Relaxed structures: Fm-3m PbS(100) on I4/m Ba2CaWO6(110)

2 cells of PbS(100) on 1 of Ba2CaWO6(110), with [010] along [1-11]; the film is strained by −0.3% and −0.3% in the plane and +0.3% along its normal. The learned potential PET-MAD placed the film on the substrate, for up to three pairs of terminations. DFT then relaxed up to 6 Å on each side of the interface, with the rest of the substrate held and the rest of the film rigid, and the same atoms of each slab alone.

The interface (10 Ba, 5 Ca, 30 O, 16 Pb, 16 S and 5 W atoms), relaxed in r2SCAN+rVV10:
82
Lattice="5.9258 0 0 -0.0021 5.9258 0 0 0 56" pbc="T T F"
Ca 2.968 2.967 6.667
O 4.609 4.611 6.799
O 1.331 1.327 6.887
O 4.614 1.333 6.852
O 1.331 4.609 6.856
W 5.922 5.922 7.056
Ba 2.964 0.005 8.832
Ba 0.005 2.96 8.83
O 5.886 5.888 8.86
O 3.002 2.999 9.019
O 1.604 1.609 10.919
O 4.319 1.605 10.982
W 2.963 2.965 10.954
O 1.607 4.323 10.978
O 4.32 4.321 11.035
Ca 0.001 0.001 11.06
O 2.924 2.925 12.901
Ba 2.963 0 13.075
Ba -0.001 2.963 13.075
O 0.038 0.038 13.25
O 4.566 4.568 15.116
W 0 0 15.17
O 1.358 1.358 15.224
O 4.567 1.358 15.17
Ca 2.962 2.963 15.17
O 1.357 4.567 15.17
O 5.886 5.888 17.091
Ba 2.963 0 17.265
Ba -0.001 2.963 17.265
O 3 3.001 17.439
O 1.604 1.605 19.306
Ca 0 0 19.36
O 4.321 1.605 19.36
W 2.962 2.963 19.36
O 1.603 4.321 19.36
O 4.32 4.321 19.414
O 2.924 2.922 21.28
Ba 2.963 0.001 21.426
Ba 0.001 2.966 21.427
O 0.03 0.046 21.618
W 0.001 0.003 23.547
O 4.572 1.368 23.536
O 1.35 4.557 23.51
O 4.557 4.573 23.474
O 1.368 1.353 23.573
Ca 2.961 2.962 23.595
Ba 5.923 2.98 25.468
Ba 2.966 5.902 25.469
O 5.9 5.882 25.454
O 2.978 3.043 25.896
Pb 2.969 2.996 28.226
S 2.975 0.019 28.534
S 0.005 2.984 28.533
Pb 0 0.017 28.63
S 5.923 0.02 31.396
Pb 2.958 0.023 31.496
Pb 0.003 2.985 31.496
S 2.972 2.981 31.557
Pb 0.002 0.021 34.474
S 2.965 0.021 34.474
S 0.001 2.984 34.474
Pb 2.964 2.984 34.474
S 0.002 0.021 37.455
Pb 2.965 0.021 37.455
Pb 0.001 2.984 37.455
S 2.964 2.984 37.455
Pb 0.002 0.021 40.437
S 2.965 0.021 40.437
S 0.001 2.984 40.437
Pb 2.964 2.984 40.437
S 0.002 0.021 43.418
Pb 2.965 0.021 43.418
Pb 0.001 2.984 43.418
S 2.964 2.984 43.418
Pb 0.006 0.019 46.527
Pb 2.968 2.982 46.527
S 2.971 0.014 46.572
S 0.007 2.977 46.572
S 0.008 0.013 49.303
S 2.97 2.975 49.303
Pb 2.963 0.016 49.351
Pb -0.001 2.979 49.351

The strained slab of Fm-3m PbS(100) alone (16 Pb and 16 S atoms), relaxed in r2SCAN+rVV10:
32
Lattice="5.9258 0 0 -0.0021 5.9258 0 0 0 34.56" pbc="T T F"
S 2.966 0.016 6.923
Pb 5.92 0.017 6.874
S 0.002 2.979 6.923
Pb 2.956 2.98 6.874
S 0.002 0.018 9.653
Pb 2.962 0.022 9.697
Pb -0.002 2.985 9.697
S 2.964 2.98 9.653
S 2.959 0.023 12.809
Pb 5.922 0.023 12.809
Pb 2.958 2.986 12.809
S 5.921 2.986 12.809
Pb 2.959 0.023 15.79
S 5.922 0.023 15.79
S 2.958 2.986 15.79
Pb 5.921 2.986 15.79
S 2.959 0.023 18.771
Pb 5.922 0.023 18.771
Pb 2.958 2.986 18.771
S 5.921 2.986 18.771
Pb 2.959 0.023 21.753
S 5.922 0.023 21.753
S 2.958 2.986 21.753
Pb 5.921 2.986 21.753
Pb 0 0.021 24.862
S 2.965 0.017 24.907
S 0.001 2.98 24.907
Pb 2.962 2.984 24.862
S 0.002 0.015 27.638
S 2.964 2.978 27.638
Pb 2.957 0.019 27.686
Pb 5.919 2.982 27.686

The interface (10 Ba, 5 Ca, 30 O, 16 Pb, 16 S and 5 W atoms), relaxed in r2SCAN+rVV10:
82
Lattice="5.9258 0 0 -0.0021 5.9258 0 0 0 56" pbc="T T F"
O 5.605 5.603 6.815
Ba 5.894 3.129 7.149
O 3.056 3.053 7.17
Ba 3.123 5.892 7.154
Ca 0.018 0.018 9.04
O 1.601 1.62 8.978
O 4.313 1.592 9.097
W 2.959 2.96 9.081
O 1.614 4.333 9.095
O 4.329 4.308 9.236
O 2.876 2.877 11.01
Ba 2.967 0.005 11.212
Ba 0.003 2.966 11.212
O 0.048 0.047 11.365
O 4.566 4.568 13.226
W 0 0 13.28
O 1.358 1.358 13.334
O 4.567 1.358 13.28
Ca 2.962 2.963 13.28
O 1.357 4.567 13.28
O 5.886 5.888 15.2
Ba 2.963 0 15.374
Ba -0.001 2.963 15.374
O 3 3.001 15.549
O 1.604 1.605 17.415
Ca 0 0 17.469
O 4.321 1.605 17.469
W 2.962 2.963 17.469
O 1.603 4.321 17.469
O 4.32 4.321 17.523
O 2.924 2.925 19.39
Ba 2.963 0 19.564
Ba -0.001 2.963 19.564
O 0.038 0.038 19.738
Ca 2.96 2.958 21.617
O 4.488 4.641 21.588
O 1.431 1.274 21.729
O 4.644 1.43 21.662
O 1.275 4.486 21.657
W 5.92 5.92 21.668
O 5.867 5.867 23.594
Ba -0.001 2.961 23.778
Ba 2.959 5.925 23.779
O 3.026 3.011 23.859
O 1.538 1.709 25.731
W 2.968 2.957 25.706
O 4.194 1.511 25.804
O 1.729 4.385 25.801
O 4.412 4.17 25.884
Ca -0.002 5.921 25.897
Pb 5.831 2.989 28.229
Pb 2.941 5.897 28.249
S 2.916 2.918 28.403
S 5.878 5.873 28.605
S 5.862 2.935 31.192
S 2.911 5.895 31.189
Pb 2.897 2.939 31.3
Pb 5.87 5.906 31.349
S 2.9 2.935 34.31
Pb 5.863 2.935 34.31
Pb 2.899 5.898 34.31
S 5.862 5.898 34.31
Pb 2.9 2.935 37.291
S 5.863 2.935 37.291
S 2.899 5.898 37.291
Pb 5.862 5.898 37.291
S 2.9 2.935 40.273
Pb 5.863 2.935 40.273
Pb 2.899 5.898 40.273
S 5.862 5.898 40.273
Pb 2.9 2.935 43.254
S 5.863 2.935 43.254
S 2.899 5.898 43.254
Pb 5.862 5.898 43.254
S 2.906 2.929 46.408
Pb 5.867 2.933 46.363
Pb 2.903 5.896 46.363
S 5.868 5.891 46.408
S 5.869 2.927 49.139
S 2.905 5.89 49.139
Pb 2.898 2.93 49.187
Pb 5.86 5.893 49.187
